Relaxed structures from a DFT study of CCHCHCHC adsorbed on Mo(110)

They can include metastable forms and reference structures, such as a clean host or a free molecule. Learned potentials proposed many of the starting structures, and made any amorphous part.

A slab (C5H3Mo64), relaxed in rev-vdW-DF2 with the first 32 atoms held:
72
Lattice="10.9074 0 0 -3.6358 10.2836 0 0 0 25" pbc="T T F"
Mo 0 0 6
Mo 2.727 0 6
Mo 5.454 0 6
Mo 8.181 0 6
Mo -0.909 2.571 6
Mo 1.818 2.571 6
Mo 4.545 2.571 6
Mo 7.272 2.571 6
Mo -1.818 5.142 6
Mo 0.909 5.142 6
Mo 3.636 5.142 6
Mo 6.363 5.142 6
Mo -2.727 7.713 6
Mo 0 7.713 6
Mo 2.727 7.713 6
Mo 5.454 7.713 6
Mo 0.909 1.285 8.226
Mo 3.636 1.285 8.226
Mo 6.363 1.285 8.226
Mo 9.089 1.285 8.226
Mo 0 3.856 8.226
Mo 2.727 3.856 8.226
Mo 5.454 3.856 8.226
Mo 8.181 3.856 8.226
Mo -0.909 6.427 8.226
Mo 1.818 6.427 8.226
Mo 4.545 6.427 8.226
Mo 7.272 6.427 8.226
Mo -1.818 8.998 8.226
Mo 0.909 8.998 8.226
Mo 3.636 8.998 8.226
Mo 6.363 8.998 8.226
Mo 5.481 0.029 10.418
Mo -0.905 2.569 10.448
Mo 6.352 5.122 10.448
Mo 9.067 5.119 10.441
Mo 0.019 0.003 10.473
Mo 2.769 0.016 10.453
Mo 1.818 2.576 10.458
Mo 4.542 2.583 10.475
Mo 7.28 2.572 10.465
Mo 0.902 5.151 10.469
Mo 3.629 5.153 10.464
Mo -2.716 7.715 10.477
Mo -0.001 7.734 10.459
Mo 2.72 7.726 10.474
Mo 5.472 7.702 10.481
Mo 4.546 10.282 10.451
Mo 0.889 1.311 12.591
Mo 3.632 1.266 12.578
Mo 6.358 1.251 12.591
Mo 9.077 1.302 12.612
Mo 0.027 3.825 12.618
Mo 8.185 3.823 12.582
Mo 2.717 3.878 12.611
Mo 5.465 3.868 12.585
Mo 1.878 6.393 12.638
Mo 4.532 6.443 12.595
Mo 3.619 8.996 12.616
Mo -0.869 6.306 12.667
Mo 7.338 6.442 12.694
Mo -1.846 8.987 12.701
Mo 0.896 8.978 12.685
Mo 6.283 9.08 12.683
C -0.3 7.96 13.972
C 7.616 8.191 13.989
C -0.616 6.912 14.889
C 7.727 7.096 14.885
C -1.933 6.434 15.146
H 0.182 6.414 15.453
H 6.877 6.784 15.504
H 8.916 5.537 15.773

A slab (C5H3Mo64), relaxed in rev-vdW-DF2 with the first 32 atoms held:
72
Lattice="10.9074 0 0 -3.6358 10.2836 0 0 0 25" pbc="T T F"
Mo 0 0 6
Mo 2.727 0 6
Mo 5.454 0 6
Mo 8.181 0 6
Mo -0.909 2.571 6
Mo 1.818 2.571 6
Mo 4.545 2.571 6
Mo 7.272 2.571 6
Mo -1.818 5.142 6
Mo 0.909 5.142 6
Mo 3.636 5.142 6
Mo 6.363 5.142 6
Mo -2.727 7.713 6
Mo 0 7.713 6
Mo 2.727 7.713 6
Mo 5.454 7.713 6
Mo 0.909 1.285 8.226
Mo 3.636 1.285 8.226
Mo 6.363 1.285 8.226
Mo 9.089 1.285 8.226
Mo 0 3.856 8.226
Mo 2.727 3.856 8.226
Mo 5.454 3.856 8.226
Mo 8.181 3.856 8.226
Mo -0.909 6.427 8.226
Mo 1.818 6.427 8.226
Mo 4.545 6.427 8.226
Mo 7.272 6.427 8.226
Mo -1.818 8.998 8.226
Mo 0.909 8.998 8.226
Mo 3.636 8.998 8.226
Mo 6.363 8.998 8.226
Mo 8.208 0.019 10.427
Mo 9.99 2.539 10.427
Mo 0.89 5.11 10.424
Mo 2.751 7.742 10.424
Mo 5.469 0.005 10.471
Mo 1.809 2.571 10.478
Mo 4.535 2.573 10.468
Mo 7.266 2.575 10.469
Mo 3.638 5.141 10.469
Mo 9.09 5.125 10.471
Mo 6.358 5.15 10.468
Mo -2.723 7.711 10.464
Mo 0.014 7.703 10.494
Mo 5.45 7.72 10.478
Mo -3.63 10.279 10.455
Mo -0.906 10.281 10.464
Mo 0.919 1.291 12.614
Mo 3.631 1.289 12.614
Mo 6.372 1.266 12.602
Mo 9.09 1.285 12.573
Mo 0.001 3.872 12.645
Mo 5.421 3.88 12.605
Mo 8.202 3.854 12.602
Mo 1.884 6.381 12.573
Mo 7.266 6.431 12.614
Mo -1.866 9.032 12.617
Mo 3.621 8.992 12.645
Mo 6.361 8.987 12.614
Mo 2.77 3.828 12.664
Mo 4.585 6.396 12.664
Mo -0.958 6.494 12.692
Mo 0.83 9.022 12.692
C 0.571 5.438 13.92
C 2.334 7.933 13.92
C -0.123 6.221 14.89
C 1.365 8.326 14.89
C 0.183 7.583 15.205
H -0.913 5.767 15.503
H 1.53 9.222 15.503
H -0.499 8.065 15.913

A slab (C5H3Mo64), relaxed in rev-vdW-DF2 with the first 32 atoms held:
72
Lattice="10.9074 0 0 -3.6358 10.2836 0 0 0 25" pbc="T T F"
Mo 0 0 6
Mo 2.727 0 6
Mo 5.454 0 6
Mo 8.181 0 6
Mo -0.909 2.571 6
Mo 1.818 2.571 6
Mo 4.545 2.571 6
Mo 7.272 2.571 6
Mo -1.818 5.142 6
Mo 0.909 5.142 6
Mo 3.636 5.142 6
Mo 6.363 5.142 6
Mo -2.727 7.713 6
Mo 0 7.713 6
Mo 2.727 7.713 6
Mo 5.454 7.713 6
Mo 0.909 1.285 8.226
Mo 3.636 1.285 8.226
Mo 6.363 1.285 8.226
Mo 9.089 1.285 8.226
Mo 0 3.856 8.226
Mo 2.727 3.856 8.226
Mo 5.454 3.856 8.226
Mo 8.181 3.856 8.226
Mo -0.909 6.427 8.226
Mo 1.818 6.427 8.226
Mo 4.545 6.427 8.226
Mo 7.272 6.427 8.226
Mo -1.818 8.998 8.226
Mo 0.909 8.998 8.226
Mo 3.636 8.998 8.226
Mo 6.363 8.998 8.226
Mo 1.823 2.605 10.437
Mo 4.545 2.567 10.449
Mo 6.357 5.141 10.446
Mo 0.92 5.161 10.444
Mo 5.426 7.691 10.432
Mo 2.718 -0.001 10.472
Mo 5.453 -0.001 10.459
Mo -0.907 2.564 10.496
Mo 7.271 2.552 10.472
Mo -1.805 5.126 10.474
Mo 3.635 5.136 10.463
Mo -0.005 7.71 10.462
Mo 2.722 7.714 10.47
Mo 8.178 7.703 10.459
Mo 4.548 10.256 10.458
Mo 7.265 10.278 10.465
Mo 3.648 1.29 12.595
Mo 6.354 1.282 12.604
Mo 2.739 3.861 12.581
Mo 5.414 3.86 12.611
Mo -0.927 6.434 12.602
Mo 1.804 6.414 12.591
Mo 4.547 6.442 12.585
Mo 7.279 6.419 12.608
Mo 6.363 8.934 12.6
Mo 0.908 8.996 12.609
Mo 3.65 9.006 12.6
Mo 1.001 1.266 12.671
Mo 9.034 1.353 12.734
Mo 0.013 3.81 12.695
Mo 8.063 3.94 12.68
Mo -1.745 8.95 12.719
C -3.174 9.868 13.936
C 9.329 3.071 14.005
C -0.19 0.733 14.482
H 9.585 0.696 14.641
C 0.396 1.983 14.923
C -0.473 3.136 14.892
H 1.334 1.993 15.486
H -0.344 3.946 15.617

A slab (C5H3Mo64), relaxed in rev-vdW-DF2 with the first 32 atoms held:
72
Lattice="10.9074 0 0 -3.6358 10.2836 0 0 0 25" pbc="T T F"
Mo 0 0 6
Mo 2.727 0 6
Mo 5.454 0 6
Mo 8.181 0 6
Mo -0.909 2.571 6
Mo 1.818 2.571 6
Mo 4.545 2.571 6
Mo 7.272 2.571 6
Mo -1.818 5.142 6
Mo 0.909 5.142 6
Mo 3.636 5.142 6
Mo 6.363 5.142 6
Mo -2.727 7.713 6
Mo 0 7.713 6
Mo 2.727 7.713 6
Mo 5.454 7.713 6
Mo 0.909 1.285 8.226
Mo 3.636 1.285 8.226
Mo 6.363 1.285 8.226
Mo 9.089 1.285 8.226
Mo 0 3.856 8.226
Mo 2.727 3.856 8.226
Mo 5.454 3.856 8.226
Mo 8.181 3.856 8.226
Mo -0.909 6.427 8.226
Mo 1.818 6.427 8.226
Mo 4.545 6.427 8.226
Mo 7.272 6.427 8.226
Mo -1.818 8.998 8.226
Mo 0.909 8.998 8.226
Mo 3.636 8.998 8.226
Mo 6.363 8.998 8.226
Mo -0.918 2.594 10.429
Mo 4.576 2.575 10.441
Mo 9.088 5.142 10.446
Mo 2.699 7.71 10.428
Mo 5.417 7.698 10.448
Mo 8.176 7.69 10.436
Mo 2.731 0.007 10.477
Mo 5.454 0.003 10.503
Mo 1.844 2.587 10.469
Mo 7.284 2.561 10.473
Mo 0.905 5.148 10.458
Mo 3.635 5.137 10.477
Mo 6.37 5.141 10.467
Mo -0.013 7.723 10.47
Mo -3.62 10.283 10.461
Mo 4.561 10.277 10.478
Mo 6.282 1.318 12.64
Mo 0.871 1.381 12.573
Mo 5.451 3.808 12.611
Mo 8.182 3.841 12.618
Mo -0.027 3.919 12.587
Mo 2.735 3.874 12.581
Mo -0.91 6.421 12.62
Mo 4.544 6.431 12.571
Mo 7.297 6.394 12.589
Mo 1.826 6.476 12.606
Mo 1.003 8.955 12.633
Mo 6.489 8.966 12.601
Mo 3.597 1.227 12.742
Mo 9.092 1.342 12.663
Mo -1.752 8.945 12.719
Mo 3.695 9.026 12.728
C 2.138 0.429 13.997
C 5.038 9.864 13.991
C 6.312 10.247 14.484
H 10.193 1.067 14.639
C 7.437 9.342 14.804
C -2.069 9.738 14.867
H 7.163 8.458 15.389
H -1.46 9.245 15.636

A slab (C5H3Mo64), relaxed in rev-vdW-DF2 with the first 32 atoms held:
72
Lattice="10.9074 0 0 -3.6358 10.2836 0 0 0 25" pbc="T T F"
Mo 0 0 6
Mo 2.727 0 6
Mo 5.454 0 6
Mo 8.181 0 6
Mo -0.909 2.571 6
Mo 1.818 2.571 6
Mo 4.545 2.571 6
Mo 7.272 2.571 6
Mo -1.818 5.142 6
Mo 0.909 5.142 6
Mo 3.636 5.142 6
Mo 6.363 5.142 6
Mo -2.727 7.713 6
Mo 0 7.713 6
Mo 2.727 7.713 6
Mo 5.454 7.713 6
Mo 0.909 1.285 8.226
Mo 3.636 1.285 8.226
Mo 6.363 1.285 8.226
Mo 9.089 1.285 8.226
Mo 0 3.856 8.226
Mo 2.727 3.856 8.226
Mo 5.454 3.856 8.226
Mo 8.181 3.856 8.226
Mo -0.909 6.427 8.226
Mo 1.818 6.427 8.226
Mo 4.545 6.427 8.226
Mo 7.272 6.427 8.226
Mo -1.818 8.998 8.226
Mo 0.909 8.998 8.226
Mo 3.636 8.998 8.226
Mo 6.363 8.998 8.226
Mo 8.189 0.032 10.427
Mo 9.971 2.552 10.427
Mo 0.885 5.113 10.424
Mo 2.746 7.745 10.424
Mo 5.462 0 10.478
Mo 1.802 2.566 10.471
Mo 4.542 2.574 10.464
Mo 7.265 2.575 10.455
Mo -1.815 5.134 10.478
Mo 6.359 5.144 10.464
Mo 3.622 5.152 10.494
Mo -2.722 7.704 10.468
Mo -0.002 7.714 10.469
Mo 5.453 7.729 10.471
Mo -3.63 10.279 10.469
Mo -0.9 10.282 10.468
Mo 0.899 1.306 12.602
Mo 3.641 1.282 12.614
Mo 6.353 1.28 12.614
Mo 9.089 1.286 12.573
Mo 5.502 3.822 12.618
Mo 0.014 3.863 12.645
Mo 8.182 3.868 12.614
Mo 7.277 6.423 12.614
Mo 1.751 6.474 12.573
Mo -1.785 8.975 12.604
Mo 3.634 8.982 12.645
Mo 6.34 9.001 12.602
Mo 2.805 3.833 12.692
Mo 4.593 6.361 12.693
Mo -0.95 6.458 12.664
Mo 0.866 9.026 12.664
C 1.302 4.922 13.921
C 3.065 7.416 13.921
C 2.269 4.53 14.893
C 3.757 6.634 14.893
C 3.45 5.272 15.21
H 2.102 3.634 15.505
H 4.546 7.089 15.506
H 4.134 4.79 15.918
